Relaxed structures from a DFT study of Ru substituting for Al at the coincidence interface of RuAl(110) with Ta-terminated WC-type TaN(0001)

They can include metastable forms and reference structures, such as a clean host or a free molecule. Learned potentials proposed many of the starting structures, and made any amorphous part.

A periodic cell (Al71N60Ru73Ta80, net moment 2 μB), relaxed in r2SCAN with the first 64 atoms held:
284
Lattice="5.9655 8.4365 0 -11.931 8.4365 0 0.6049 -0.4314 24.0188" pbc="T T T"
Ru -0.198 3.877 0.05
Ru 2.674 3.873 0.046
Ru -9.371 7.977 0.029
Ru 2.785 8.096 0.05
Ru 5.657 8.091 0.046
Ru -6.388 12.195 0.029
Ru -3.021 3.96 0.136
Ru -6.536 7.944 0.085
Ru -0.039 8.178 0.136
Ru -3.553 12.163 0.085
Al -7.869 5.762 0.229
Al -4.887 9.981 0.229
Al 1.196 1.733 0.281
Al -4.742 5.963 0.293
Al 4.179 5.951 0.281
Al -1.648 6.105 0.28
Al -1.759 10.181 0.293
Al 1.334 10.323 0.28
Al -1.744 1.773 0.514
Al 1.239 5.992 0.514
Al -7.832 10.123 0.498
Al -4.849 14.341 0.498
N -7.121 5.087 20.329
N -4.138 9.305 20.329
N 0.288 2.91 20.411
N 2.993 4.179 20.408
N -2.124 4.574 20.388
N 0.577 5.854 20.417
N -4.454 6.329 20.361
N -9.497 6.762 20.38
N 3.271 7.128 20.411
N -1.829 7.568 20.38
N -6.803 8.029 20.374
N 5.976 8.397 20.408
N 0.858 8.792 20.388
N -9.223 9.69 20.395
N 3.56 10.072 20.417
N -1.472 10.547 20.361
N -6.514 10.981 20.38
N 1.154 11.786 20.38
N -3.82 12.247 20.374
N -6.24 13.908 20.395
Ta -5.48 4.962 21.841
Ta -7.744 6.663 21.811
Ta -5.074 7.925 21.828
Ta -2.498 9.18 21.841
Ta -4.761 10.881 21.811
Ta -2.091 12.143 21.828
Ta -0.699 1.495 21.908
Ta 2.005 2.802 21.868
Ta -3.192 3.158 21.86
Ta -0.463 4.375 21.855
Ta 2.284 5.713 21.908
Ta -2.798 6.119 21.855
Ta 4.987 7.02 21.868
Ta -0.21 7.376 21.86
Ta -10.173 8.265 21.854
Ta 2.52 8.593 21.855
Ta -7.499 9.578 21.879
Ta 0.185 10.337 21.855
Ta -7.19 12.484 21.854
Ta -4.517 13.796 21.879
Ru -2.602 7.623 24.012
Ru 0.381 11.841 24.012
Al -4.738 3.885 2.29
Ru -6.282 5.936 2.282
Ru -3.241 5.977 2.32
Al -10.758 8.021 2.332
Al -4.774 8.026 2.268
Al -1.755 8.103 2.29
Ru -6.264 10.12 2.335
Ru -3.299 10.154 2.282
Ru -0.26 10.195 2.32
Al -7.772 12.239 2.331
Al -1.793 12.244 2.268
Ru -3.281 14.339 2.335
Ru -0.246 1.743 2.412
Al -1.72 3.866 2.391
Al 1.208 3.882 2.358
Ru -0.288 5.993 2.386
Ru 2.738 5.96 2.411
Al -7.818 8.034 2.36
Al 1.263 8.084 2.392
Al 4.192 8.1 2.358
Ru -9.308 10.167 2.39
Ru 2.695 10.211 2.386
Al -4.835 12.252 2.361
Ru -6.326 14.385 2.39
Al -7.751 5.938 4.446
Al -4.766 5.948 4.433
Ru -6.252 8.044 4.407
Ru -9.265 8.051 4.434
Ru -3.271 8.056 4.413
Al -4.767 10.156 4.447
Al -1.784 10.165 4.434
Ru -6.281 12.269 4.435
Ru -3.269 12.262 4.41
Ru -0.29 12.277 4.411
Al -1.778 1.753 4.519
Al 1.192 1.75 4.537
Ru -3.268 3.859 4.455
Ru -0.289 3.867 4.484
Ru 2.695 3.851 4.458
Al -1.78 5.969 4.508
Al 1.207 5.97 4.516
Al 4.175 5.969 4.54
Ru -0.285 8.073 4.457
Ru 2.693 8.088 4.484
Ru 5.676 8.073 4.461
Al -7.754 10.155 4.461
Al 1.2 10.188 4.504
Al -4.771 14.374 4.461
Ru -6.269 5.936 6.55
Al -4.769 8.047 6.522
Al -7.752 8.054 6.478
Al -4.769 12.272 6.488
Al -1.787 12.266 6.527
Ru -0.293 1.77 6.627
Al -4.767 3.838 6.551
Al -1.791 3.861 6.612
Al 1.205 3.862 6.567
Ru -3.284 5.942 6.596
Ru -0.285 5.958 6.638
Ru 2.688 5.981 6.624
Al -10.727 8.081 6.551
Al -1.782 8.053 6.553
Al 1.195 8.079 6.608
Al 4.184 8.085 6.568
Ru -9.22 10.184 6.583
Ru -6.26 10.163 6.56
Ru -3.285 10.152 6.553
Ru -0.303 10.164 6.592
Ru 2.691 10.198 6.633
Al -7.744 12.298 6.556
Ru -6.236 14.405 6.584
Ru -3.276 14.38 6.561
Al -4.844 5.933 8.634
Ru -9.183 8.061 8.62
Ru -6.327 8.057 8.611
Al -1.856 10.149 8.645
Ru -6.208 12.281 8.63
Ru -3.334 12.271 8.622
Al 1.263 1.759 8.661
Ru 2.682 3.886 8.675
Al -7.762 5.908 8.672
Al 4.251 5.976 8.663
Ru -3.289 8.022 8.67
Ru 2.723 8.102 8.729
Ru 5.684 8.102 8.673
Al -4.783 10.138 8.669
Al -7.734 10.214 8.686
Al 1.187 10.151 8.746
Ru -0.289 12.234 8.67
Al -4.744 14.422 8.685
Al -1.757 1.779 8.754
Ru -3.276 3.851 8.79
Ru -0.294 3.889 8.768
Al -1.802 5.948 8.757
Al 1.234 6.01 8.756
Ru -0.315 8.064 8.754
Al -10.67 8.087 10.523
Al -4.869 8.057 10.502
Al -1.859 12.241 10.511
Al -7.708 12.328 10.529
Al -7.745 8.064 10.741
Al 1.237 8.119 10.747
Al -4.758 12.282 10.741
Al -4.882 3.65 10.796
Al 1.329 4.014 10.786
Al -1.919 7.889 10.785
Al 4.327 8.208 10.768
Ru -0.041 1.852 10.903
Ru -3.598 5.88 10.911
Ru 2.95 6.083 10.912
Ru -0.584 10.071 10.927
Ru -1.75 3.923 10.951
Ru -6.38 5.869 10.988
Ru -0.174 6.021 11.01
Ru -3.404 10.092 10.988
Ru -9.153 10.207 10.988
Ru -6.275 10.209 10.978
Ru 2.775 10.165 11.01
Ru -6.154 14.422 10.991
Ru -3.279 14.415 10.976
Ta -5.103 7.893 13.139
Ta -10.246 8.255 13.146
Ta -2.128 12.111 13.148
Ta -0.804 1.469 13.201
Ta 1.931 2.695 13.212
Ta -3.105 3.248 13.229
Ta -0.416 4.407 13.223
Ta -5.366 4.967 13.227
Ta 2.178 5.69 13.205
Ta -2.671 6.203 13.188
Ta -7.786 6.585 13.181
Ta 4.907 6.914 13.212
Ta -0.105 7.465 13.202
Ta 2.57 8.646 13.205
Ta -2.374 9.186 13.222
Ta -7.54 9.562 13.176
Ta 0.303 10.434 13.207
Ta -4.803 10.807 13.18
Ta -7.262 12.473 13.15
Ta -4.558 13.78 13.177
N -7.11 5.079 14.648
N -4.414 6.333 14.644
N -6.832 8.013 14.634
N 5.946 8.386 14.648
N -4.125 9.295 14.644
N -9.254 9.667 14.647
N -6.549 10.938 14.637
N -3.851 12.231 14.637
N -6.273 13.885 14.648
N -3.567 15.157 14.636
N 0.26 2.878 14.682
N -4.745 3.385 14.716
N 2.965 4.168 14.651
N -2.07 4.613 14.688
N 0.56 5.869 14.685
N 3.246 7.099 14.679
N -1.759 7.598 14.703
N 0.913 8.841 14.691
N 3.538 10.084 14.688
N -1.434 10.554 14.653
Ta -0.706 1.499 16.097
Ta 1.981 2.774 16.088
Ta -3.074 3.212 16.107
Ta -0.398 4.459 16.103
Ta -5.444 4.922 16.087
Ta 2.277 5.719 16.098
Ta -2.763 6.178 16.088
Ta -7.836 6.608 16.063
Ta 4.963 6.992 16.087
Ta -0.091 7.431 16.099
Ta -5.143 7.878 16.05
Ta -10.243 8.264 16.061
Ta 2.582 8.677 16.101
Ta -2.461 9.139 16.084
Ta -7.546 9.544 16.068
Ta 0.219 10.397 16.095
Ta -4.853 10.825 16.063
Ta -2.162 12.097 16.054
Ta -7.26 12.483 16.062
Ta -4.564 13.763 16.068
N 0.294 2.908 17.542
N 2.986 4.185 17.533
N -2.085 4.611 17.538
N -7.142 5.06 17.503
N 0.597 5.866 17.543
N -4.457 6.328 17.513
N 3.276 7.127 17.541
N -1.78 7.576 17.529
N -6.837 8.016 17.504
N 5.969 8.403 17.532
N 0.897 8.828 17.538
N -4.159 9.277 17.502
N -9.236 9.675 17.521
N 3.58 10.083 17.544
N -1.475 10.545 17.514
N -6.552 10.955 17.51
N 1.201 11.795 17.533
N -3.856 12.235 17.505
N -6.254 13.894 17.521
N -3.569 15.174 17.51
Ta -7.831 6.615 18.939
Ta -5.145 7.88 18.941
Ta -4.848 10.833 18.939
Ta -2.162 12.098 18.942
Ta -0.701 1.505 18.996
Ta 1.992 2.781 18.976
Ta -3.089 3.193 18.979
Ta -0.405 4.459 18.983
Ta -5.452 4.918 18.954
Ta 2.282 5.723 18.996
Ta -2.78 6.161 18.965
Ta 4.975 6.999 18.976
Ta -0.106 7.411 18.977
Ta -10.228 8.283 18.963
Ta 2.577 8.676 18.983
Ta -2.469 9.136 18.953
Ta -7.534 9.561 18.967
Ta 0.202 10.379 18.966
Ta -7.246 12.501 18.964
Ta -4.552 13.78 18.967

A periodic cell (Al71N60Ru73Ta80, net moment 1.4 μB), relaxed in r2SCAN with the first 64 atoms held:
284
Lattice="5.9655 8.4365 0 -11.931 8.4365 0 0.6049 -0.4314 24.0188" pbc="T T T"
Ru -0.198 3.877 0.05
Ru 2.674 3.873 0.046
Ru -9.371 7.977 0.029
Ru 2.785 8.096 0.05
Ru 5.657 8.091 0.046
Ru -6.388 12.195 0.029
Ru -3.021 3.96 0.136
Ru -6.536 7.944 0.085
Ru -0.039 8.178 0.136
Ru -3.553 12.163 0.085
Al -7.869 5.762 0.229
Al -4.887 9.981 0.229
Al 1.196 1.733 0.281
Al -4.742 5.963 0.293
Al 4.179 5.951 0.281
Al -1.648 6.105 0.28
Al -1.759 10.181 0.293
Al 1.334 10.323 0.28
Al -1.744 1.773 0.514
Al 1.239 5.992 0.514
Al -7.832 10.123 0.498
Al -4.849 14.341 0.498
N -7.121 5.087 20.329
N -4.138 9.305 20.329
N 0.288 2.91 20.411
N 2.993 4.179 20.408
N -2.124 4.574 20.388
N 0.577 5.854 20.417
N -4.454 6.329 20.361
N -9.497 6.762 20.38
N 3.271 7.128 20.411
N -1.829 7.568 20.38
N -6.803 8.029 20.374
N 5.976 8.397 20.408
N 0.858 8.792 20.388
N -9.223 9.69 20.395
N 3.56 10.072 20.417
N -1.472 10.547 20.361
N -6.514 10.981 20.38
N 1.154 11.786 20.38
N -3.82 12.247 20.374
N -6.24 13.908 20.395
Ta -5.48 4.962 21.841
Ta -7.744 6.663 21.811
Ta -5.074 7.925 21.828
Ta -2.498 9.18 21.841
Ta -4.761 10.881 21.811
Ta -2.091 12.143 21.828
Ta -0.699 1.495 21.908
Ta 2.005 2.802 21.868
Ta -3.192 3.158 21.86
Ta -0.463 4.375 21.855
Ta 2.284 5.713 21.908
Ta -2.798 6.119 21.855
Ta 4.987 7.02 21.868
Ta -0.21 7.376 21.86
Ta -10.173 8.265 21.854
Ta 2.52 8.593 21.855
Ta -7.499 9.578 21.879
Ta 0.185 10.337 21.855
Ta -7.19 12.484 21.854
Ta -4.517 13.796 21.879
Ru -2.602 7.623 24.012
Ru 0.381 11.841 24.012
Al -4.75 3.876 2.288
Ru -6.292 5.927 2.283
Ru -3.252 5.967 2.321
Al -10.764 8.01 2.339
Al -4.788 8.017 2.271
Al -1.768 8.094 2.289
Ru -6.273 10.107 2.339
Ru -3.31 10.144 2.283
Ru -0.269 10.186 2.319
Al -7.782 12.229 2.338
Al -1.805 12.235 2.27
Ru -3.289 14.328 2.337
Ru -0.251 1.731 2.413
Al -1.728 3.856 2.389
Al 1.202 3.873 2.356
Ru 2.73 5.95 2.41
Ru -0.297 5.983 2.384
Al -7.83 8.023 2.365
Al 1.253 8.075 2.389
Al 4.186 8.091 2.358
Ru -9.317 10.155 2.391
Ru 2.687 10.201 2.384
Al -4.846 12.241 2.362
Ru -6.333 14.374 2.39
Ru -3.285 3.84 4.449
Al -4.787 5.932 4.432
Ru -9.281 8.031 4.446
Ru -6.276 8.025 4.417
Ru -3.292 8.041 4.412
Ru -0.305 8.058 4.449
Al -1.803 10.15 4.432
Ru -3.29 12.245 4.415
Ru -6.297 12.25 4.441
Ru -0.308 12.26 4.41
Al -1.791 1.731 4.515
Al 1.175 1.724 4.546
Ru -0.307 3.842 4.481
Ru 2.674 3.823 4.462
Al -7.771 5.92 4.453
Al -1.799 5.95 4.501
Al 1.189 5.948 4.506
Al 4.156 5.942 4.535
Ru 5.66 8.047 4.465
Ru 2.676 8.065 4.477
Al -7.774 10.135 4.467
Al -4.788 10.138 4.452
Al 1.181 10.168 4.498
Al -4.786 14.353 4.465
Al -4.79 3.813 6.54
Al -7.794 8.021 6.516
Al -4.801 8.022 6.534
Al -1.807 8.028 6.549
Al -4.797 12.24 6.497
Al -1.814 12.242 6.525
Ru -0.323 1.72 6.637
Al -1.811 3.835 6.599
Al 1.173 3.829 6.563
Ru -6.294 5.912 6.554
Ru -3.31 5.924 6.584
Ru -0.308 5.943 6.621
Ru 2.653 5.946 6.614
Al -10.744 8.046 6.572
Al 1.171 8.056 6.598
Al 4.15 8.052 6.561
Ru -9.249 10.14 6.601
Ru -6.294 10.127 6.569
Ru -3.309 10.126 6.553
Ru -0.326 10.141 6.586
Ru 2.668 10.163 6.619
Al -7.769 12.265 6.551
Ru -6.263 14.383 6.585
Ru -3.306 14.357 6.579
Al -4.871 5.908 8.646
Al 4.205 5.928 8.633
Ru -6.375 8.016 8.638
Al -1.876 10.108 8.647
Ru -6.253 12.219 8.635
Ru -3.359 12.224 8.629
Al 1.229 1.728 8.69
Ru -3.337 3.829 8.732
Ru 2.654 3.848 8.662
Ru -0.298 3.864 8.722
Al -7.797 5.88 8.667
Al -1.824 5.91 8.74
Ru -3.313 7.985 8.67
Ru -0.341 8.034 8.739
Ru 2.698 8.068 8.717
Ru 5.651 8.08 8.683
Al -7.785 10.145 8.697
Al -4.811 10.088 8.669
Al 1.164 10.12 8.742
Ru -0.322 12.205 8.659
Al -4.795 14.352 8.688
Al -1.812 1.769 8.75
Al 1.196 5.978 8.759
Ru -9.308 8.011 8.752
Al -4.88 7.992 10.51
Al -7.785 12.21 10.539
Al -1.867 12.178 10.508
Al -1.818 3.88 10.734
Al 1.205 8.061 10.739
Al -4.783 12.219 10.733
Al -4.921 3.647 10.784
Al 1.306 3.989 10.764
Ru -10.876 7.939 10.842
Al -1.929 7.857 10.786
Al -7.801 8.042 10.777
Al 4.267 8.22 10.769
Ru -0.111 1.892 10.877
Ru -3.584 5.832 10.932
Ru 2.937 6.048 10.901
Ru -0.581 10.032 10.933
Ru -6.273 14.257 10.897
Ru -3.293 14.326 10.938
Ru -6.423 5.855 10.994
Ru -0.252 5.937 11.039
Ru -3.427 10.05 10.99
Ru -9.218 10.16 10.999
Ru -6.295 10.151 10.971
Ru 2.71 10.166 11.031
Ta -2.125 12.116 13.144
Ta -7.244 12.495 13.147
Ta -4.557 13.806 13.141
Ta -0.767 1.477 13.207
Ta 1.949 2.737 13.215
Ta -3.083 3.255 13.207
Ta -0.407 4.428 13.204
Ta -5.348 4.969 13.223
Ta 2.196 5.706 13.207
Ta -2.68 6.218 13.205
Ta -7.763 6.58 13.195
Ta 4.962 6.941 13.179
Ta -0.105 7.483 13.208
Ta -5.098 7.896 13.15
Ta -10.176 8.303 13.195
Ta 2.587 8.644 13.198
Ta -2.364 9.188 13.223
Ta -7.524 9.577 13.185
Ta 0.305 10.444 13.206
Ta -4.798 10.801 13.187
N -7.099 5.082 14.649
N -9.517 6.734 14.641
N -6.816 8.018 14.64
N 5.978 8.401 14.648
N -4.116 9.301 14.648
N -6.534 10.951 14.642
N -3.842 12.239 14.625
N -6.256 13.897 14.63
N 0.278 2.895 14.68
N -4.726 3.391 14.707
N 2.983 4.189 14.653
N -2.06 4.63 14.69
N 0.566 5.875 14.679
N -4.406 6.34 14.656
N 3.269 7.108 14.663
N -1.745 7.609 14.707
N 0.925 8.85 14.684
N -9.231 9.701 14.674
N 3.558 10.092 14.671
N -1.424 10.56 14.653
Ta -0.692 1.508 16.096
Ta 1.995 2.789 16.093
Ta -3.061 3.218 16.099
Ta -0.39 4.467 16.1
Ta -5.435 4.927 16.087
Ta 2.29 5.73 16.094
Ta -2.753 6.184 16.093
Ta -7.826 6.614 16.068
Ta 4.979 7.003 16.076
Ta -0.079 7.438 16.099
Ta -5.134 7.883 16.057
Ta -10.226 8.276 16.079
Ta 2.597 8.683 16.094
Ta -2.453 9.146 16.086
Ta -7.532 9.556 16.076
Ta 0.23 10.403 16.091
Ta -4.843 10.835 16.064
Ta -2.154 12.102 16.052
Ta -7.245 12.496 16.061
Ta -4.551 13.772 16.058
N 0.302 2.915 17.542
N -4.756 3.362 17.53
N 2.995 4.194 17.533
N -2.078 4.615 17.536
N -7.135 5.063 17.504
N 0.605 5.872 17.541
N -4.451 6.331 17.515
N -9.526 6.74 17.513
N 3.287 7.134 17.536
N -1.773 7.581 17.53
N -6.83 8.021 17.508
N 5.975 8.409 17.533
N 0.907 8.833 17.534
N -4.152 9.283 17.504
N -9.226 9.686 17.527
N 3.587 10.088 17.54
N -1.468 10.55 17.513
N -6.543 10.963 17.512
N -3.849 12.241 17.503
N -6.244 13.903 17.516
Ta -7.827 6.618 18.941
Ta -5.141 7.883 18.943
Ta -4.844 10.837 18.939
Ta -2.159 12.101 18.941
Ta -0.697 1.508 18.995
Ta 1.996 2.785 18.978
Ta -3.085 3.195 18.976
Ta -0.402 4.462 18.982
Ta -5.448 4.92 18.954
Ta 2.286 5.727 18.994
Ta -2.776 6.163 18.966
Ta 4.979 7.003 18.973
Ta -0.102 7.414 18.976
Ta -10.224 8.286 18.966
Ta 2.582 8.679 18.98
Ta -2.465 9.138 18.953
Ta -7.53 9.566 18.97
Ta 0.206 10.381 18.965
Ta -7.241 12.506 18.963
Ta -4.548 13.783 18.965

A periodic cell (Al71N60Ru73Ta80, net moment 1.2 μB), relaxed in r2SCAN with the first 64 atoms held:
284
Lattice="5.9655 8.4365 0 -11.931 8.4365 0 0.6049 -0.4314 24.0188" pbc="T T T"
Ru -0.198 3.877 0.05
Ru 2.674 3.873 0.046
Ru -9.371 7.977 0.029
Ru 2.785 8.096 0.05
Ru 5.657 8.091 0.046
Ru -6.388 12.195 0.029
Ru -3.021 3.96 0.136
Ru -6.536 7.944 0.085
Ru -0.039 8.178 0.136
Ru -3.553 12.163 0.085
Al -7.869 5.762 0.229
Al -4.887 9.981 0.229
Al 1.196 1.733 0.281
Al -4.742 5.963 0.293
Al 4.179 5.951 0.281
Al -1.648 6.105 0.28
Al -1.759 10.181 0.293
Al 1.334 10.323 0.28
Al -1.744 1.773 0.514
Al 1.239 5.992 0.514
Al -7.832 10.123 0.498
Al -4.849 14.341 0.498
N -7.121 5.087 20.329
N -4.138 9.305 20.329
N 0.288 2.91 20.411
N 2.993 4.179 20.408
N -2.124 4.574 20.388
N 0.577 5.854 20.417
N -4.454 6.329 20.361
N -9.497 6.762 20.38
N 3.271 7.128 20.411
N -1.829 7.568 20.38
N -6.803 8.029 20.374
N 5.976 8.397 20.408
N 0.858 8.792 20.388
N -9.223 9.69 20.395
N 3.56 10.072 20.417
N -1.472 10.547 20.361
N -6.514 10.981 20.38
N 1.154 11.786 20.38
N -3.82 12.247 20.374
N -6.24 13.908 20.395
Ta -5.48 4.962 21.841
Ta -7.744 6.663 21.811
Ta -5.074 7.925 21.828
Ta -2.498 9.18 21.841
Ta -4.761 10.881 21.811
Ta -2.091 12.143 21.828
Ta -0.699 1.495 21.908
Ta 2.005 2.802 21.868
Ta -3.192 3.158 21.86
Ta -0.463 4.375 21.855
Ta 2.284 5.713 21.908
Ta -2.798 6.119 21.855
Ta 4.987 7.02 21.868
Ta -0.21 7.376 21.86
Ta -10.173 8.265 21.854
Ta 2.52 8.593 21.855
Ta -7.499 9.578 21.879
Ta 0.185 10.337 21.855
Ta -7.19 12.484 21.854
Ta -4.517 13.796 21.879
Ru -2.602 7.623 24.012
Ru 0.381 11.841 24.012
Al -4.73 3.892 2.289
Ru -6.273 5.944 2.284
Ru -3.235 5.984 2.321
Al -10.745 8.027 2.336
Al -4.766 8.034 2.272
Al -1.749 8.11 2.289
Ru -6.255 10.129 2.336
Ru -3.291 10.162 2.283
Ru -0.25 10.202 2.317
Al -7.762 12.246 2.334
Al -1.782 12.252 2.272
Ru -3.271 14.348 2.337
Ru -0.235 1.75 2.41
Al -1.71 3.874 2.386
Al 1.22 3.889 2.356
Ru -0.28 6.001 2.386
Ru 2.748 5.968 2.408
Al -7.804 8.042 2.367
Al 1.275 8.092 2.384
Al 4.204 8.107 2.357
Ru -9.299 10.174 2.393
Ru 2.704 10.219 2.385
Al -4.823 12.26 2.365
Ru -6.316 14.393 2.393
Al -4.749 5.966 4.441
Ru -9.242 8.066 4.441
Ru -6.234 8.059 4.418
Ru -3.255 8.075 4.412
Ru -0.265 8.09 4.445
Al -1.764 10.184 4.429
Ru -6.262 12.282 4.439
Ru -3.251 12.275 4.414
Ru -0.269 12.299 4.414
Al -1.759 1.765 4.512
Al 1.209 1.759 4.538
Ru -3.249 3.877 4.452
Ru -0.273 3.878 4.479
Ru 2.71 3.861 4.46
Al -7.729 5.955 4.454
Al -1.767 5.985 4.505
Al 1.225 5.982 4.509
Al 4.191 5.977 4.538
Ru 2.713 8.096 4.478
Ru 5.694 8.08 4.462
Al -7.732 10.169 4.466
Al -4.752 10.173 4.45
Al 1.22 10.205 4.497
Al -4.749 14.386 4.465
Al -4.738 3.865 6.543
Al -7.717 8.081 6.508
Al -4.747 8.076 6.535
Al -1.745 8.075 6.534
Al -4.744 12.295 6.491
Al -1.757 12.294 6.521
Ru -0.275 1.775 6.62
Al -1.769 3.881 6.602
Al 1.222 3.877 6.564
Ru -6.238 5.978 6.574
Ru -3.258 5.983 6.606
Ru -0.26 5.983 6.621
Ru 2.708 5.993 6.619
Al -10.693 8.1 6.561
Al 1.218 8.095 6.599
Al 4.204 8.098 6.569
Ru -9.195 10.205 6.583
Ru -6.233 10.176 6.578
Ru -3.255 10.167 6.551
Ru -0.267 10.19 6.579
Ru 2.717 10.206 6.623
Al -7.713 12.315 6.555
Ru -6.211 14.424 6.584
Ru -3.244 14.41 6.568
Ru -9.131 8.095 8.646
Al -1.811 10.191 8.608
Ru -6.179 12.32 8.641
Ru -3.288 12.333 8.614
Al 1.298 1.777 8.666
Ru -3.273 3.854 8.746
Ru -0.236 3.889 8.723
Ru 2.718 3.91 8.665
Al -4.804 5.947 8.673
Al -1.756 5.937 8.738
Al -7.712 5.967 8.68
Al 4.271 6.009 8.664
Ru -3.254 8.032 8.683
Ru -6.209 8.1 8.73
Ru -0.301 8.079 8.731
Ru 2.739 8.114 8.726
Ru 5.71 8.128 8.671
Al -7.7 10.239 8.681
Al -4.733 10.204 8.659
Al 1.212 10.162 8.744
Ru -0.256 12.264 8.66
Al -4.714 14.465 8.686
Al -1.739 1.795 8.761
Al 1.239 6.02 8.76
Al -10.655 8.133 10.527
Al -1.789 12.34 10.508
Al -7.699 12.384 10.528
Al -1.733 3.863 10.739
Al 1.222 8.102 10.741
Al -4.713 12.339 10.736
Al -4.856 3.671 10.778
Al 1.367 4.014 10.771
Al -1.849 7.878 10.782
Al -7.694 8.089 10.784
Ru -4.702 8.208 10.762
Al 4.348 8.239 10.771
Ru -0.013 1.878 10.92
Ru -3.508 5.849 10.912
Ru 2.954 6.116 10.921
Ru -0.558 10.095 10.902
Ru -3.272 10.241 10.851
Ru -6.315 5.916 10.997
Ru -0.198 5.95 11.039
Ru -9.104 10.228 10.992
Ru 2.778 10.178 11.042
Ru -6.247 10.291 10.966
Ru -6.133 14.457 10.992
Ru -3.255 14.462 10.983
Ta -4.821 10.78 13.144
Ta -2.175 12.082 13.139
Ta -0.806 1.469 13.209
Ta 1.918 2.694 13.211
Ta -3.093 3.254 13.208
Ta -0.414 4.426 13.204
Ta -5.393 4.922 13.223
Ta 2.174 5.687 13.211
Ta -2.708 6.211 13.209
Ta -7.824 6.574 13.193
Ta 4.895 6.911 13.211
Ta -0.121 7.482 13.206
Ta -5.192 7.798 13.17
Ta -10.259 8.256 13.153
Ta 2.563 8.639 13.203
Ta -2.435 9.161 13.196
Ta -7.558 9.562 13.196
Ta 0.271 10.425 13.196
Ta -7.269 12.467 13.152
Ta -4.571 13.772 13.185
N -7.134 5.056 14.649
N -4.161 9.262 14.632
N -1.456 10.535 14.635
N -6.558 10.93 14.635
N -3.868 12.215 14.633
N -3.581 15.149 14.643
N 0.254 2.88 14.68
N -4.748 3.371 14.707
N 2.957 4.167 14.651
N -2.076 4.62 14.689
N 0.547 5.867 14.681
N -4.435 6.312 14.662
N 3.235 7.097 14.68
N -1.771 7.594 14.699
N -6.866 8 14.664
N 5.937 8.384 14.652
N 0.903 8.838 14.689
N -9.263 9.666 14.652
N 3.531 10.083 14.681
N -6.28 13.883 14.651
Ta -0.713 1.498 16.098
Ta 1.973 2.772 16.089
Ta -3.081 3.207 16.1
Ta -0.408 4.457 16.099
Ta -5.457 4.91 16.086
Ta 2.269 5.716 16.098
Ta -2.773 6.17 16.091
Ta -7.851 6.596 16.071
Ta 4.955 6.989 16.089
Ta -0.1 7.428 16.097
Ta -5.16 7.867 16.065
Ta -10.253 8.26 16.065
Ta 2.574 8.674 16.099
Ta -2.476 9.131 16.072
Ta -7.559 9.539 16.075
Ta 0.208 10.388 16.087
Ta -4.864 10.812 16.054
Ta -2.176 12.083 16.05
Ta -7.267 12.479 16.062
Ta -4.575 13.754 16.071
N 0.288 2.907 17.541
N 2.98 4.182 17.533
N -2.091 4.607 17.537
N 0.59 5.864 17.541
N -4.465 6.318 17.517
N 3.271 7.125 17.541
N -1.788 7.573 17.527
N -6.849 8.011 17.512
N 5.962 8.401 17.534
N 0.891 8.826 17.535
N -4.166 9.274 17.5
N -9.245 9.673 17.524
N 3.574 10.081 17.542
N -1.484 10.537 17.51
N -6.558 10.951 17.51
N 1.195 11.788 17.53
N -3.865 12.227 17.503
N -1.186 13.487 17.504
N -6.261 13.89 17.522
N -3.579 15.168 17.513
Ta -7.836 6.611 18.941
Ta -5.149 7.877 18.943
Ta -2.473 9.133 18.95
Ta -4.852 10.83 18.937
Ta -2.167 12.094 18.94
Ta -0.705 1.504 18.996
Ta 1.988 2.78 18.977
Ta -3.092 3.191 18.977
Ta -0.409 4.458 18.982
Ta -5.456 4.914 18.953
Ta 2.278 5.722 18.996
Ta -2.784 6.159 18.965
Ta 4.971 6.998 18.976
Ta -0.11 7.41 18.976
Ta -10.232 8.281 18.965
Ta 2.574 8.676 18.982
Ta -7.538 9.559 18.97
Ta 0.198 10.377 18.964
Ta -7.249 12.499 18.964
Ta -4.556 13.776 18.968
